Relaxed point defects in MgCd3Se4 (P-43m)

Each is one defect in a periodic cell, named by the atoms that it adds and removes. Nearby atoms may have rearranged, and its site needn't be the most stable one. Unless it was free, the lattice is the bulk crystal's, which may come from another functional.

One interstitial H atom (Cd18HMg6Se24, charge +1), relaxed in r2SCAN+rVV10:
49
Lattice="-6.057 -6.057 6.057 -6.057 6.057 6.057 -6.057 0 -12.114" pbc="T T T"
H -5.473 0.434 -9.597
Se -7.559 1.449 -7.534
Cd -8.748 -2.712 -6.368
Cd -9.109 3.014 -6.072
Mg -6.018 0.036 -6.036
Se -10.631 1.466 -4.588
Se -4.552 1.496 -4.571
Se -7.49 -1.449 -4.523
Se -10.751 -4.712 -4.417
Cd -12.088 3.011 -3.053
Cd -9.095 0.03 -3.014
Cd -3.027 -0.009 -3.035
Cd -6.04 3.017 -3.025
Cd -12.231 -2.902 -2.94
Se -10.622 -1.462 -1.472
Se -4.569 -1.461 -1.471
Se -13.586 1.43 -1.501
Se -7.537 1.491 -1.486
Se -10.635 4.571 -1.476
Cd -9.084 -3.007 0.018
Mg -12.084 0.008 0.028
Mg -6.07 0.004 -0.008
Cd -9.075 3.021 0.009
Se -13.571 -1.518 1.438
Se -7.538 -1.462 1.482
Se -1.508 -1.497 1.502
Se -10.613 1.478 1.487
Se -4.602 1.488 1.473
Se -7.541 4.584 1.474
Cd -6.09 -3.056 2.988
Cd -9.079 -0.008 3.047
Cd -3.085 0.009 3.008
Cd -12.049 3.015 3.045
Cd -6.081 3.027 3.017
Cd -14.935 -0.119 3.144
Se -7.559 -4.559 4.569
Se -10.651 -1.468 4.572
Se -4.631 -1.501 4.581
Se -13.562 1.524 4.607
Se -7.534 1.481 4.579
Se -4.587 4.568 4.57
Cd -9.126 -3.034 6.042
Cd -9.089 3.025 6.037
Mg -6.146 5.996 5.975
Mg -12.109 0 6.069
Mg -6.081 0.012 6.074
Se -7.579 -1.471 7.516
Se -10.636 1.495 7.524
Cd -9.142 -0.006 9.059

One interstitial H atom (Cd36HMg12Se48, charge -1), relaxed in r2SCAN+rVV10:
97
Lattice="6.057 12.114 6.057 6.057 6.057 -12.114 -6.057 12.114 -6.057" pbc="T T T"
Se 1.384 19.639 -16.648
Cd 0.008 15.135 -15.134
Se 4.603 13.539 -13.562
Se 1.47 16.691 -13.583
Se 4.539 19.636 -13.516
Se 4.567 25.722 -13.539
Cd 3.027 9.096 -12.081
Mg -0.001 12.115 -12.095
Cd 3.043 15.128 -12.138
Mg -0.025 18.186 -12.128
Mg 6.047 18.176 -12.089
Cd 3.006 21.21 -12.077
Se 4.521 10.67 -10.577
Se 1.508 13.586 -10.645
Se 7.5 13.595 -10.623
Se -1.509 16.737 -10.64
Se 4.561 16.689 -10.628
Se 1.459 19.638 -10.62
Se 7.537 19.661 -10.63
Se 4.565 22.76 -10.613
Se 7.508 25.667 -10.637
Cd 0.031 15.192 -9.161
Cd 3.011 6.082 -9.054
Cd 5.999 9.099 -9.058
Cd 6.042 15.154 -9.079
Cd 3.018 18.167 -9.075
Cd 9.078 18.19 -9.072
Cd 6.057 21.205 -9.081
Cd 3.019 24.241 -9.064
Cd 0.014 9.158 -8.965
Cd 2.922 12.078 -8.977
Cd 9.03 12.159 -9.017
Se -1.471 13.59 -7.746
Se 4.514 7.583 -7.484
Se 7.501 10.637 -7.5
Se 4.578 13.589 -7.543
Se 1.464 16.701 -7.518
Se 7.523 16.708 -7.517
Se 4.582 19.642 -7.537
Se 10.621 19.665 -7.522
Se 1.472 22.743 -7.522
Se 7.534 22.751 -7.526
Se 4.573 25.711 -7.514
Se 1.308 10.779 -7.352
Cd 3.095 15.198 -6.07
Mg 0.006 18.228 -6.053
Cd 3.02 3.03 -6.031
Mg -0.024 6.053 -6.022
Cd 2.908 9.152 -6.047
Mg 6.02 12.122 -6.022
Cd 9.065 15.158 -6.021
Mg 6.073 18.211 -6.021
Mg 12.082 18.168 -6.044
Cd 3.04 21.193 -6.05
Mg -0.294 12.461 -5.757
Cd -2.75 14.899 -5.827
H -1.414 13.716 -4.659
Se 4.564 10.611 -4.564
Se 1.684 13.597 -4.566
Se 7.51 13.6 -4.551
Se 1.494 19.669 -4.552
Se 4.593 22.723 -4.577
Se 1.478 7.497 -4.538
Se -1.525 10.549 -4.525
Se 4.596 16.743 -4.547
Se 10.612 16.698 -4.539
Se -1.497 16.871 -4.55
Se 7.516 19.704 -4.518
Cd -0.207 14.928 -3.281
Cd 2.982 24.192 -3.084
Cd -3.023 6.056 -3.024
Cd -0.002 9.05 -3.004
Cd 6.042 9.077 -3.017
Cd -3.023 12.144 -3.044
Cd 3.076 12.083 -2.957
Cd 6.033 15.154 -3
Cd 2.96 18.118 -2.967
Cd -0.017 21.187 -3.003
Cd 0.048 3.079 -2.95
Cd 2.966 5.984 -2.939
Se 1.349 16.579 -1.578
Se 4.551 7.544 -1.48
Se 1.46 10.628 -1.454
Se 7.523 16.698 -1.454
Se 4.557 19.621 -1.471
Se 1.467 22.748 -1.461
Se 4.583 13.608 -1.424
Se 1.582 4.447 -1.318
Mg 0.031 5.976 0.017
Cd 3.009 9.069 0.025
Mg 6.045 12.103 0.024
Cd 2.968 15.198 -0.038
Mg 0.012 18.109 -0.035
Cd 3.01 21.167 0.009
Se 4.56 10.624 1.503
Se 7.493 13.609 1.482
Se 4.569 16.662 1.501

One interstitial H atom (Cd36HMg12Se48, atomic moments summing to 0.6 μB), relaxed in r2SCAN+rVV10:
97
Lattice="6.057 12.114 6.057 6.057 6.057 -12.114 -6.057 12.114 -6.057" pbc="T T T"
Se 1.439 19.64 -16.667
Cd 2.987 18.16 -15.113
Se 1.452 16.666 -13.569
Se 4.55 19.642 -13.574
Se 4.573 25.723 -13.563
Cd 3.019 9.085 -12.102
Cd 3.037 15.123 -12.117
Mg -0.022 18.173 -12.108
Mg 6.046 18.174 -12.106
Cd 3.014 21.208 -12.099
Se 4.553 10.64 -10.616
Se 1.48 13.584 -10.638
Se 7.509 13.605 -10.632
Se -1.503 16.702 -10.63
Se 4.561 16.695 -10.635
Se 1.465 19.647 -10.631
Se 7.526 19.652 -10.633
Se 4.568 22.752 -10.625
Se 7.528 25.689 -10.64
Cd 3.016 6.064 -9.072
Cd 6.028 9.093 -9.068
Cd 3.001 12.103 -9.057
Cd 0.017 15.168 -9.117
Cd 6.043 15.158 -9.079
Cd 3.022 18.177 -9.082
Cd 9.075 18.182 -9.08
Cd 6.053 21.201 -9.082
Cd 3.019 24.229 -9.079
Cd 9.083 24.222 -9.083
Cd 6.047 27.238 -9.088
Cd -0.012 9.09 -9.049
Cd 9.034 12.167 -9.033
Se -1.469 13.576 -7.609
Se 4.552 7.548 -7.516
Se 1.443 10.647 -7.497
Se 7.512 10.64 -7.516
Se 4.575 13.594 -7.536
Se 1.47 16.694 -7.526
Se 7.527 16.701 -7.527
Se 4.577 19.647 -7.532
Se 10.623 19.652 -7.526
Se 1.47 22.749 -7.529
Se 7.531 22.747 -7.532
Se 4.569 25.7 -7.525
Cd 3.05 15.166 -6.062
Mg 0.012 18.211 -6.066
Mg 12.093 18.167 -6.051
Cd 3.027 21.198 -6.059
Mg 6.051 24.221 -6.053
Cd -3.035 9.083 -6.044
Cd 2.989 9.089 -6.037
Mg 6.037 12.12 -6.037
Mg -0.045 12.157 -6.013
Cd -2.94 15.07 -5.973
Cd 9.071 15.156 -6.038
Mg 6.058 18.184 -6.04
H -1.35 13.999 -4.812
Se 1.462 7.519 -4.551
Se -1.506 10.634 -4.553
Se 4.566 10.627 -4.569
Se 1.53 13.587 -4.58
Se 7.523 13.597 -4.568
Se 4.579 16.708 -4.562
Se 10.624 16.695 -4.557
Se -1.493 16.801 -4.553
Se 1.483 19.665 -4.564
Se 7.525 19.666 -4.554
Se 4.577 22.737 -4.575
Cd -0.066 15.093 -3.095
Cd 2.993 24.201 -3.057
Cd 0.01 3.038 -2.995
Cd 3 6.034 -2.991
Cd -0.015 9.084 -3.022
Cd 6.05 9.085 -3.02
Cd 3.046 12.097 -2.992
Cd 6.05 15.149 -3.016
Cd 3.004 18.157 -3.005
Cd -0.011 21.204 -3.019
Se -1.467 7.509 -1.473
Se 4.561 7.547 -1.477
Se 1.463 10.636 -1.471
Se 4.579 13.599 -1.46
Se 1.441 16.65 -1.508
Se 7.526 16.696 -1.467
Se 4.56 19.636 -1.461
Se 1.471 22.75 -1.466
Se 1.519 4.519 -1.419
Mg 0.009 6.021 0.009
Cd 3.016 9.09 0.011
Mg 6.048 12.111 0.011
Cd 9.076 15.14 0.004
Cd 3.007 15.154 -0.004
Mg -0.002 18.146 -0.011
Mg 6.042 18.164 0.019
Se 4.565 10.637 1.49
Se 7.517 13.599 1.48
Se 4.572 16.676 1.494
